Relaxed structures from a DFT study of Mo((CH3)3CN)2(HN(CH3)2)(NH) adsorbed on Mo/N-terminated β-Mo2N(001)

They can include metastable forms and reference structures, such as a clean host or a free molecule. Learned potentials proposed many of the starting structures, and made any amorphous part.

A slab (C10H26Mo109N58), relaxed in rev-vdW-DF2 with the first 108 atoms held:
203
Lattice="12.7318 0 0 0 12.7318 0 0 0 30" pbc="T T F"
Mo 2.132 0 6
Mo 6.376 0 6
Mo 10.62 0 6
Mo 2.132 4.244 6
Mo 6.376 4.244 6
Mo 10.62 4.244 6
Mo 2.132 8.488 6
Mo 6.376 8.488 6
Mo 10.62 8.488 6
N 0.01 0 6.094
N 4.254 0 6.094
N 8.498 0 6.094
N 0.01 4.244 6.094
N 4.254 4.244 6.094
N 8.498 4.244 6.094
N 0.01 8.488 6.094
N 4.254 8.488 6.094
N 8.498 8.488 6.094
Mo 0.01 2.122 6.189
Mo 4.254 2.122 6.189
Mo 8.498 2.122 6.189
Mo 0.01 6.366 6.189
Mo 4.254 6.366 6.189
Mo 8.498 6.366 6.189
Mo 0.01 10.61 6.189
Mo 4.254 10.61 6.189
Mo 8.498 10.61 6.189
Mo 2.132 2.122 7.997
Mo 6.376 2.122 7.997
Mo 10.62 2.122 7.997
Mo 2.132 6.366 7.997
Mo 6.376 6.366 7.997
Mo 10.62 6.366 7.997
Mo 2.132 10.61 7.997
Mo 6.376 10.61 7.997
Mo 10.62 10.61 7.997
N 2.132 0 8.091
N 6.376 0 8.091
N 10.62 0 8.091
N 2.132 4.244 8.091
N 6.376 4.244 8.091
N 10.62 4.244 8.091
N 2.132 8.488 8.091
N 6.376 8.488 8.091
N 10.62 8.488 8.091
Mo 0.01 0 8.185
Mo 4.254 0 8.185
Mo 8.498 0 8.185
Mo 0.01 4.244 8.185
Mo 4.254 4.244 8.185
Mo 8.498 4.244 8.185
Mo 0.01 8.488 8.185
Mo 4.254 8.488 8.185
Mo 8.498 8.488 8.185
Mo 0.01 2.122 9.993
Mo 4.254 2.122 9.993
Mo 8.498 2.122 9.993
Mo 0.01 6.366 9.993
Mo 4.254 6.366 9.993
Mo 8.498 6.366 9.993
Mo 0.01 10.61 9.993
Mo 4.254 10.61 9.993
Mo 8.498 10.61 9.993
N 2.132 2.122 10.088
N 6.376 2.122 10.088
N 10.62 2.122 10.088
N 2.132 6.366 10.088
N 6.376 6.366 10.088
N 10.62 6.366 10.088
N 2.132 10.61 10.088
N 6.376 10.61 10.088
N 10.62 10.61 10.088
Mo 2.132 0 10.182
Mo 6.376 0 10.182
Mo 10.62 0 10.182
Mo 2.132 4.244 10.182
Mo 6.376 4.244 10.182
Mo 10.62 4.244 10.182
Mo 2.132 8.488 10.182
Mo 6.376 8.488 10.182
Mo 10.62 8.488 10.182
Mo 0.01 0 11.99
Mo 4.254 0 11.99
Mo 8.498 0 11.99
Mo 0.01 4.244 11.99
Mo 4.254 4.244 11.99
Mo 8.498 4.244 11.99
Mo 0.01 8.488 11.99
Mo 4.254 8.488 11.99
Mo 8.498 8.488 11.99
N 0.01 2.122 12.084
N 4.254 2.122 12.084
N 8.498 2.122 12.084
N 0.01 6.366 12.084
N 4.254 6.366 12.084
N 8.498 6.366 12.084
N 0.01 10.61 12.084
N 4.254 10.61 12.084
N 8.498 10.61 12.084
Mo 2.132 2.122 12.178
Mo 6.376 2.122 12.178
Mo 10.62 2.122 12.178
Mo 2.132 6.366 12.178
Mo 6.376 6.366 12.178
Mo 10.62 6.366 12.178
Mo 2.132 10.61 12.178
Mo 6.376 10.61 12.178
Mo 10.62 10.61 12.178
N 0.002 0 14.049
N 4.256 4.242 14.041
Mo 6.367 8.48 14.029
N 8.494 8.492 14.029
N 12.729 8.493 14.045
N 8.5 12.725 14.041
N 4.257 0.002 14.077
Mo 6.367 0.023 14.066
N 0.013 4.244 14.057
Mo 6.383 4.235 14.149
N 8.498 4.243 14.059
Mo 10.619 4.242 14.144
Mo 2.146 8.502 14.121
N 4.256 8.488 14.061
Mo 2.143 12.723 14.115
Mo 2.128 4.239 14.152
Mo 10.598 8.492 14.159
Mo 4.207 10.61 14.235
Mo 8.552 10.61 14.242
Mo 12.716 10.611 14.247
Mo 10.616 12.725 14.158
Mo 0.02 2.125 14.256
Mo 4.267 2.12 14.259
Mo 8.479 2.121 14.263
Mo 0.018 6.364 14.253
Mo 4.258 6.375 14.254
Mo 8.483 6.372 14.262
Mo 6.367 6.378 15.942
Mo 8.553 0.005 16.04
Mo 12.713 0.02 16.046
Mo 2.143 2.116 15.959
Mo 6.365 2.118 15.964
Mo 10.626 2.131 15.963
Mo 4.259 4.277 16.019
Mo 10.631 6.348 15.969
Mo 2.124 6.362 15.956
Mo 0.001 8.457 16.035
Mo 2.232 10.618 15.998
Mo 10.663 10.615 15.956
Mo 0.013 4.249 16.056
Mo 8.487 4.258 16.054
N 6.408 8.437 16.122
Mo 8.557 8.495 16.054
Mo 6.356 10.599 16.093
N 2.098 0.009 16.23
N 6.423 0.051 16.172
N 2.086 8.471 16.248
Mo 4.203 8.59 16.244
N 10.617 4.239 16.301
N 2.137 4.251 16.309
N 6.373 4.26 16.312
N 10.654 8.48 16.327
Mo 4.243 12.606 16.268
N 10.635 0.001 16.35
H 5.31 2.404 17.977
H 8.947 9.356 17.979
H 2.946 2.352 18.088
N 6.394 10.56 18.072
N 4.224 8.625 18.225
Mo 4.464 10.598 18.175
N 4.241 12.614 18.262
H 8.819 11.712 18.4
H 7.573 8.199 18.456
H 0.977 10.373 18.452
C 8.214 9.04 18.766
H 3.955 7.888 18.885
H 6.375 1.31 18.953
C 5.447 1.899 18.961
H 1.641 8.814 19.006
H 2.037 1.177 19.11
C 2.93 1.818 19.066
C 7.365 10.269 19.136
C 4.224 0.994 19.214
C 1.416 9.844 19.313
C 8.272 11.491 19.339
H 8.837 8.697 19.607
H 7.681 12.375 19.62
H 5.537 2.702 19.711
N 2.664 10.517 19.73
H 2.848 2.603 19.836
H 2.458 11.515 19.838
H 0.679 9.829 20.138
H 9.028 11.304 20.12
H 6.014 9.053 20.338
C 6.644 9.946 20.454
C 4.319 0.526 20.679
H 6.016 10.794 20.765
H 5.188 12.599 20.815
H 3.382 8.92 20.895
H 3.412 -0.001 21.009
C 3.105 9.973 21.029
H 4.441 1.391 21.347
H 7.374 9.761 21.257
H 3.975 10.521 21.405
H 2.295 10.028 21.778

A slab (C10H26Mo109N58), relaxed in rev-vdW-DF2 with the first 108 atoms held:
203
Lattice="12.7318 0 0 0 12.7318 0 0 0 30" pbc="T T F"
Mo 2.132 0 6
Mo 6.376 0 6
Mo 10.62 0 6
Mo 2.132 4.244 6
Mo 6.376 4.244 6
Mo 10.62 4.244 6
Mo 2.132 8.488 6
Mo 6.376 8.488 6
Mo 10.62 8.488 6
N 0.01 0 6.094
N 4.254 0 6.094
N 8.498 0 6.094
N 0.01 4.244 6.094
N 4.254 4.244 6.094
N 8.498 4.244 6.094
N 0.01 8.488 6.094
N 4.254 8.488 6.094
N 8.498 8.488 6.094
Mo 0.01 2.122 6.189
Mo 4.254 2.122 6.189
Mo 8.498 2.122 6.189
Mo 0.01 6.366 6.189
Mo 4.254 6.366 6.189
Mo 8.498 6.366 6.189
Mo 0.01 10.61 6.189
Mo 4.254 10.61 6.189
Mo 8.498 10.61 6.189
Mo 2.132 2.122 7.997
Mo 6.376 2.122 7.997
Mo 10.62 2.122 7.997
Mo 2.132 6.366 7.997
Mo 6.376 6.366 7.997
Mo 10.62 6.366 7.997
Mo 2.132 10.61 7.997
Mo 6.376 10.61 7.997
Mo 10.62 10.61 7.997
N 2.132 0 8.091
N 6.376 0 8.091
N 10.62 0 8.091
N 2.132 4.244 8.091
N 6.376 4.244 8.091
N 10.62 4.244 8.091
N 2.132 8.488 8.091
N 6.376 8.488 8.091
N 10.62 8.488 8.091
Mo 0.01 0 8.185
Mo 4.254 0 8.185
Mo 8.498 0 8.185
Mo 0.01 4.244 8.185
Mo 4.254 4.244 8.185
Mo 8.498 4.244 8.185
Mo 0.01 8.488 8.185
Mo 4.254 8.488 8.185
Mo 8.498 8.488 8.185
Mo 0.01 2.122 9.993
Mo 4.254 2.122 9.993
Mo 8.498 2.122 9.993
Mo 0.01 6.366 9.993
Mo 4.254 6.366 9.993
Mo 8.498 6.366 9.993
Mo 0.01 10.61 9.993
Mo 4.254 10.61 9.993
Mo 8.498 10.61 9.993
N 2.132 2.122 10.088
N 6.376 2.122 10.088
N 10.62 2.122 10.088
N 2.132 6.366 10.088
N 6.376 6.366 10.088
N 10.62 6.366 10.088
N 2.132 10.61 10.088
N 6.376 10.61 10.088
N 10.62 10.61 10.088
Mo 2.132 0 10.182
Mo 6.376 0 10.182
Mo 10.62 0 10.182
Mo 2.132 4.244 10.182
Mo 6.376 4.244 10.182
Mo 10.62 4.244 10.182
Mo 2.132 8.488 10.182
Mo 6.376 8.488 10.182
Mo 10.62 8.488 10.182
Mo 0.01 0 11.99
Mo 4.254 0 11.99
Mo 8.498 0 11.99
Mo 0.01 4.244 11.99
Mo 4.254 4.244 11.99
Mo 8.498 4.244 11.99
Mo 0.01 8.488 11.99
Mo 4.254 8.488 11.99
Mo 8.498 8.488 11.99
N 0.01 2.122 12.084
N 4.254 2.122 12.084
N 8.498 2.122 12.084
N 0.01 6.366 12.084
N 4.254 6.366 12.084
N 8.498 6.366 12.084
N 0.01 10.61 12.084
N 4.254 10.61 12.084
N 8.498 10.61 12.084
Mo 2.132 2.122 12.178
Mo 6.376 2.122 12.178
Mo 10.62 2.122 12.178
Mo 2.132 6.366 12.178
Mo 6.376 6.366 12.178
Mo 10.62 6.366 12.178
Mo 2.132 10.61 12.178
Mo 6.376 10.61 12.178
Mo 10.62 10.61 12.178
Mo 2.103 12.718 13.894
N 8.471 0.002 14.046
Mo 10.605 0.002 14.045
N 0.008 8.491 14.049
N 4.251 8.497 14.03
N 0.015 4.242 14.057
N 4.253 4.249 14.054
Mo 6.382 4.249 14.146
N 8.502 4.25 14.057
Mo 2.129 4.263 14.15
Mo 2.136 8.461 14.092
N 8.497 8.496 14.066
N 0.011 12.727 14.091
N 4.227 12.714 14.076
Mo 4.268 2.129 14.237
Mo 8.508 2.137 14.248
Mo 10.629 4.231 14.151
Mo 6.358 8.495 14.152
Mo 10.626 8.501 14.172
Mo 12.691 10.632 14.246
Mo 6.344 12.722 14.168
Mo 12.712 2.081 14.256
Mo 0.037 6.361 14.264
Mo 4.25 6.37 14.258
Mo 8.505 6.373 14.256
Mo 4.308 10.617 14.279
Mo 8.469 10.611 14.262
Mo 2.261 2.096 15.945
Mo 8.438 0.035 16.035
Mo 10.617 2.127 15.951
Mo 6.413 2.164 15.97
Mo 0.039 4.225 16.048
Mo 4.255 4.284 16.045
Mo 2.125 6.33 15.981
Mo 6.406 6.362 15.972
Mo 10.626 6.358 15.967
Mo 12.73 8.496 16.038
Mo 6.396 10.615 15.981
Mo 10.618 10.629 15.963
N 2.145 12.672 15.957
N 10.572 0.022 16.148
Mo 4.365 0.132 16.117
Mo 8.516 4.274 16.056
Mo 4.275 8.467 16.057
Mo 8.515 8.455 16.061
N 2.131 8.394 16.212
Mo 2.15 10.544 16.204
N 2.148 4.23 16.334
N 10.641 4.245 16.313
N 6.385 4.251 16.312
N 6.395 8.491 16.306
N 10.626 8.484 16.335
Mo 12.717 12.699 16.301
N 6.418 0.017 16.391
N 3.329 1.252 17.646
H 10.19 11.23 18.022
Mo 1.908 12.534 18.017
H 3.701 8.005 18.081
N 2.389 10.629 18.186
H 3.835 1.858 18.299
H 4.793 9.497 18.3
N 12.657 12.63 18.284
H 10.108 0.954 18.366
H 1.309 8.197 18.679
H 11.615 10.259 18.652
C 4.027 8.841 18.753
C 10.884 11.048 18.881
C 2.824 9.677 19.224
C 10.589 0.785 19.344
C 11.602 12.359 19.277
H 2.055 2.841 19.381
H 0.473 2.061 19.532
H 4.507 8.31 19.59
C 1.644 8.752 19.57
H 11.077 1.722 19.651
H 10.215 10.69 19.681
C 1.442 2.195 20.023
H 0.795 9.337 19.955
H 9.79 0.561 20.07
N 2.118 0.881 20.175
H 4.093 1.657 20.189
H 1.94 8.018 20.338
H 4.144 11.053 20.252
C 3.275 10.42 20.485
H 0.242 11.411 20.698
C 12.146 12.136 20.703
H 1.542 0.315 20.802
C 3.42 1.089 20.844
H 2.462 11.045 20.882
H 1.309 2.69 21.002
H 3.891 0.131 21.076
H 12.463 0.351 21.166
H 3.567 9.706 21.27
H 11.352 11.731 21.348
H 3.292 1.664 21.778

A slab (C10H26Mo109N58), relaxed in rev-vdW-DF2 with the first 108 atoms held:
203
Lattice="12.7318 0 0 0 12.7318 0 0 0 30" pbc="T T F"
Mo 2.132 0 6
Mo 6.376 0 6
Mo 10.62 0 6
Mo 2.132 4.244 6
Mo 6.376 4.244 6
Mo 10.62 4.244 6
Mo 2.132 8.488 6
Mo 6.376 8.488 6
Mo 10.62 8.488 6
N 0.01 0 6.094
N 4.254 0 6.094
N 8.498 0 6.094
N 0.01 4.244 6.094
N 4.254 4.244 6.094
N 8.498 4.244 6.094
N 0.01 8.488 6.094
N 4.254 8.488 6.094
N 8.498 8.488 6.094
Mo 0.01 2.122 6.189
Mo 4.254 2.122 6.189
Mo 8.498 2.122 6.189
Mo 0.01 6.366 6.189
Mo 4.254 6.366 6.189
Mo 8.498 6.366 6.189
Mo 0.01 10.61 6.189
Mo 4.254 10.61 6.189
Mo 8.498 10.61 6.189
Mo 2.132 2.122 7.997
Mo 6.376 2.122 7.997
Mo 10.62 2.122 7.997
Mo 2.132 6.366 7.997
Mo 6.376 6.366 7.997
Mo 10.62 6.366 7.997
Mo 2.132 10.61 7.997
Mo 6.376 10.61 7.997
Mo 10.62 10.61 7.997
N 2.132 0 8.091
N 6.376 0 8.091
N 10.62 0 8.091
N 2.132 4.244 8.091
N 6.376 4.244 8.091
N 10.62 4.244 8.091
N 2.132 8.488 8.091
N 6.376 8.488 8.091
N 10.62 8.488 8.091
Mo 0.01 0 8.185
Mo 4.254 0 8.185
Mo 8.498 0 8.185
Mo 0.01 4.244 8.185
Mo 4.254 4.244 8.185
Mo 8.498 4.244 8.185
Mo 0.01 8.488 8.185
Mo 4.254 8.488 8.185
Mo 8.498 8.488 8.185
Mo 0.01 2.122 9.993
Mo 4.254 2.122 9.993
Mo 8.498 2.122 9.993
Mo 0.01 6.366 9.993
Mo 4.254 6.366 9.993
Mo 8.498 6.366 9.993
Mo 0.01 10.61 9.993
Mo 4.254 10.61 9.993
Mo 8.498 10.61 9.993
N 2.132 2.122 10.088
N 6.376 2.122 10.088
N 10.62 2.122 10.088
N 2.132 6.366 10.088
N 6.376 6.366 10.088
N 10.62 6.366 10.088
N 2.132 10.61 10.088
N 6.376 10.61 10.088
N 10.62 10.61 10.088
Mo 2.132 0 10.182
Mo 6.376 0 10.182
Mo 10.62 0 10.182
Mo 2.132 4.244 10.182
Mo 6.376 4.244 10.182
Mo 10.62 4.244 10.182
Mo 2.132 8.488 10.182
Mo 6.376 8.488 10.182
Mo 10.62 8.488 10.182
Mo 0.01 0 11.99
Mo 4.254 0 11.99
Mo 8.498 0 11.99
Mo 0.01 4.244 11.99
Mo 4.254 4.244 11.99
Mo 8.498 4.244 11.99
Mo 0.01 8.488 11.99
Mo 4.254 8.488 11.99
Mo 8.498 8.488 11.99
N 0.01 2.122 12.084
N 4.254 2.122 12.084
N 8.498 2.122 12.084
N 0.01 6.366 12.084
N 4.254 6.366 12.084
N 8.498 6.366 12.084
N 0.01 10.61 12.084
N 4.254 10.61 12.084
N 8.498 10.61 12.084
Mo 2.132 2.122 12.178
Mo 6.376 2.122 12.178
Mo 10.62 2.122 12.178
Mo 2.132 6.366 12.178
Mo 6.376 6.366 12.178
Mo 10.62 6.366 12.178
Mo 2.132 10.61 12.178
Mo 6.376 10.61 12.178
Mo 10.62 10.61 12.178
Mo 6.407 8.49 13.909
N 8.499 4.248 14.032
N 4.256 4.254 14.046
N 0.004 0.004 14.06
Mo 2.125 0.002 14.144
N 4.253 0.007 14.051
Mo 6.377 0.013 14.138
Mo 6.384 4.215 14.092
N 0.009 4.252 14.063
Mo 10.603 4.255 14.149
N 0.029 8.491 14.052
N 4.271 8.473 14.069
N 8.491 8.478 14.072
Mo 10.626 8.485 14.07
N 8.495 12.73 14.055
Mo 2.133 4.254 14.158
Mo 4.168 6.374 14.25
Mo 2.159 8.473 14.174
Mo 4.254 10.617 14.237
Mo 10.612 12.713 14.164
Mo 4.261 2.126 14.25
Mo 8.466 2.122 14.269
Mo 12.727 2.128 14.257
Mo 0.017 6.369 14.263
Mo 8.565 6.383 14.26
Mo 0.009 10.625 14.255
Mo 8.516 10.577 14.265
Mo 4.245 0.044 16.041
Mo 8.459 0.012 16.042
Mo 2.117 2.12 15.97
Mo 6.359 2.082 15.977
Mo 10.623 2.114 15.968
Mo 4.213 4.247 16.038
Mo 2.154 6.365 15.995
Mo 10.629 6.372 15.957
N 6.357 8.394 15.965
Mo 0.075 8.513 16.042
Mo 2.1 10.639 15.968
Mo 6.224 10.587 15.962
Mo 10.622 10.608 15.973
Mo 0.012 0.046 16.058
Mo 0.019 4.218 16.062
Mo 8.499 4.258 16.057
Mo 4.159 8.583 16.107
N 6.344 4.142 16.208
N 10.684 8.477 16.181
N 2.128 0.004 16.314
N 10.602 0.007 16.31
N 2.119 4.247 16.342
N 10.623 4.242 16.301
Mo 6.392 6.29 16.31
Mo 8.549 8.512 16.262
N 6.356 12.71 16.326
N 2.1 8.495 16.398
N 5.221 9.755 17.65
Mo 6.603 8.267 18.009
H 11.095 10.029 18.012
H 7.96 3.743 18.072
N 8.506 8.762 18.249
N 6.552 6.264 18.27
H 4.706 10.341 18.311
H 9.666 11.14 18.393
H 5.548 3.669 18.452
H 8.926 5.247 18.557
H 10.925 7.614 18.583
C 10.333 10.345 18.769
C 8.165 4.513 18.862
C 6.856 5.226 19.277
C 9.509 9.14 19.257
C 5.715 4.202 19.401
C 10.436 7.938 19.516
H 3.643 8.356 19.496
H 10.946 10.776 19.577
H 8.58 3.906 19.683
H 4.772 4.692 19.688
H 4.464 6.81 19.762
H 9.867 7.088 19.921
H 5.956 3.447 20.168
C 4.331 7.819 20.164
H 11.225 8.205 20.239
N 5.631 8.535 20.183
H 4.586 10.373 20.252
H 8.264 10.476 20.434
H 7.834 6.641 20.628
C 8.859 9.564 20.581
H 6.317 10.501 20.635
C 7.111 5.815 20.679
H 6.256 8.024 20.81
C 5.425 9.882 20.76
H 8.215 8.769 20.982
H 6.176 6.149 21.151
H 3.884 7.771 21.174
H 7.53 5.041 21.338
H 9.632 9.78 21.333
H 5.17 9.817 21.833

A slab (C10H26Mo109N58), relaxed in rev-vdW-DF2 with the first 108 atoms held:
203
Lattice="12.7318 0 0 0 12.7318 0 0 0 30" pbc="T T F"
Mo 2.132 0 6
Mo 6.376 0 6
Mo 10.62 0 6
Mo 2.132 4.244 6
Mo 6.376 4.244 6
Mo 10.62 4.244 6
Mo 2.132 8.488 6
Mo 6.376 8.488 6
Mo 10.62 8.488 6
N 0.01 0 6.094
N 4.254 0 6.094
N 8.498 0 6.094
N 0.01 4.244 6.094
N 4.254 4.244 6.094
N 8.498 4.244 6.094
N 0.01 8.488 6.094
N 4.254 8.488 6.094
N 8.498 8.488 6.094
Mo 0.01 2.122 6.189
Mo 4.254 2.122 6.189
Mo 8.498 2.122 6.189
Mo 0.01 6.366 6.189
Mo 4.254 6.366 6.189
Mo 8.498 6.366 6.189
Mo 0.01 10.61 6.189
Mo 4.254 10.61 6.189
Mo 8.498 10.61 6.189
Mo 2.132 2.122 7.997
Mo 6.376 2.122 7.997
Mo 10.62 2.122 7.997
Mo 2.132 6.366 7.997
Mo 6.376 6.366 7.997
Mo 10.62 6.366 7.997
Mo 2.132 10.61 7.997
Mo 6.376 10.61 7.997
Mo 10.62 10.61 7.997
N 2.132 0 8.091
N 6.376 0 8.091
N 10.62 0 8.091
N 2.132 4.244 8.091
N 6.376 4.244 8.091
N 10.62 4.244 8.091
N 2.132 8.488 8.091
N 6.376 8.488 8.091
N 10.62 8.488 8.091
Mo 0.01 0 8.185
Mo 4.254 0 8.185
Mo 8.498 0 8.185
Mo 0.01 4.244 8.185
Mo 4.254 4.244 8.185
Mo 8.498 4.244 8.185
Mo 0.01 8.488 8.185
Mo 4.254 8.488 8.185
Mo 8.498 8.488 8.185
Mo 0.01 2.122 9.993
Mo 4.254 2.122 9.993
Mo 8.498 2.122 9.993
Mo 0.01 6.366 9.993
Mo 4.254 6.366 9.993
Mo 8.498 6.366 9.993
Mo 0.01 10.61 9.993
Mo 4.254 10.61 9.993
Mo 8.498 10.61 9.993
N 2.132 2.122 10.088
N 6.376 2.122 10.088
N 10.62 2.122 10.088
N 2.132 6.366 10.088
N 6.376 6.366 10.088
N 10.62 6.366 10.088
N 2.132 10.61 10.088
N 6.376 10.61 10.088
N 10.62 10.61 10.088
Mo 2.132 0 10.182
Mo 6.376 0 10.182
Mo 10.62 0 10.182
Mo 2.132 4.244 10.182
Mo 6.376 4.244 10.182
Mo 10.62 4.244 10.182
Mo 2.132 8.488 10.182
Mo 6.376 8.488 10.182
Mo 10.62 8.488 10.182
Mo 0.01 0 11.99
Mo 4.254 0 11.99
Mo 8.498 0 11.99
Mo 0.01 4.244 11.99
Mo 4.254 4.244 11.99
Mo 8.498 4.244 11.99
Mo 0.01 8.488 11.99
Mo 4.254 8.488 11.99
Mo 8.498 8.488 11.99
N 0.01 2.122 12.084
N 4.254 2.122 12.084
N 8.498 2.122 12.084
N 0.01 6.366 12.084
N 4.254 6.366 12.084
N 8.498 6.366 12.084
N 0.01 10.61 12.084
N 4.254 10.61 12.084
N 8.498 10.61 12.084
Mo 2.132 2.122 12.178
Mo 6.376 2.122 12.178
Mo 10.62 2.122 12.178
Mo 2.132 6.366 12.178
Mo 6.376 6.366 12.178
Mo 10.62 6.366 12.178
Mo 2.132 10.61 12.178
Mo 6.376 10.61 12.178
Mo 10.62 10.61 12.178
N 8.5 -0.001 14.041
N 0.007 4.249 14.032
Mo 10.611 4.236 14.026
N 0.012 8.482 14.041
N 4.245 8.486 14.046
N 0.01 0 14.059
N 4.256 0 14.057
N 4.239 4.247 14.051
N 8.498 4.244 14.052
Mo 6.387 4.256 14.112
Mo 6.385 8.475 14.113
N 8.501 8.49 14.08
Mo 10.612 8.51 14.064
Mo 2.131 12.729 14.144
Mo 2.113 4.246 14.165
Mo 0.064 6.367 14.244
Mo 4.227 6.367 14.247
Mo 8.452 6.367 14.232
Mo 2.128 8.48 14.156
Mo 6.372 12.725 14.151
Mo 10.626 12.723 14.15
Mo 4.263 2.122 14.256
Mo 8.503 2.13 14.252
Mo 12.73 2.129 14.263
Mo 4.265 10.613 14.256
Mo 8.506 10.608 14.259
Mo 12.725 10.61 14.262
Mo 10.613 2.131 15.94
Mo 8.502 0.032 16.019
Mo 2.144 2.106 15.971
Mo 6.367 2.121 15.956
Mo 4.245 4.228 16.047
Mo 2.17 6.373 15.96
Mo 6.482 6.363 16.004
Mo 0.066 8.498 16.038
Mo 4.223 8.513 16.042
Mo 2.136 10.619 15.963
Mo 6.383 10.607 15.959
Mo 10.606 10.601 15.964
Mo 0 0.013 16.053
Mo 4.258 0.009 16.056
N 10.655 4.194 16.118
Mo 0.069 4.253 16.056
Mo 10.599 6.355 16.098
N 6.336 4.226 16.239
Mo 8.457 4.34 16.226
N 6.332 8.498 16.231
N 10.661 8.533 16.168
N 6.381 0.008 16.308
N 10.617 0.014 16.312
N 2.165 4.238 16.334
Mo 8.478 8.367 16.274
N 2.13 12.727 16.301
N 2.143 8.489 16.352
H 0.413 5.099 18.024
H 9.771 10.863 18.022
N 10.608 6.309 18.078
H 7.42 10.911 18.056
N 8.478 4.373 18.199
Mo 8.676 6.35 18.163
N 8.485 8.381 18.262
H 11.774 3.912 18.425
H 0.239 7.465 18.576
H 5.102 6.458 18.735
C 12.397 4.749 18.781
H 10.748 9.572 18.844
H 8.263 3.619 18.855
H 5.985 7.988 18.923
C 9.9 10.261 18.953
C 7.405 10.47 19.078
C 11.523 5.954 19.172
C 8.586 9.491 19.215
H 6.437 9.98 19.247
C 5.71 7.056 19.43
C 12.423 7.158 19.488
H 0.266 4.382 19.628
H 6.116 4.363 19.577
H 10.124 10.991 19.748
N 6.935 6.295 19.77
H 11.83 8.011 19.844
H 7.495 11.316 19.781
H 10.175 4.624 20.26
H 0.439 6.902 20.257
H 5.109 7.274 20.333
C 6.562 4.993 20.359
C 10.732 5.556 20.433
H 7.423 6.833 20.495
H 10.02 6.349 20.717
C 8.62 9.008 20.678
H 7.453 4.492 20.757
H 9.4 8.246 20.822
H 7.643 8.607 20.991
H 5.829 5.127 21.174
H 11.415 5.407 21.284
H 8.841 9.847 21.356
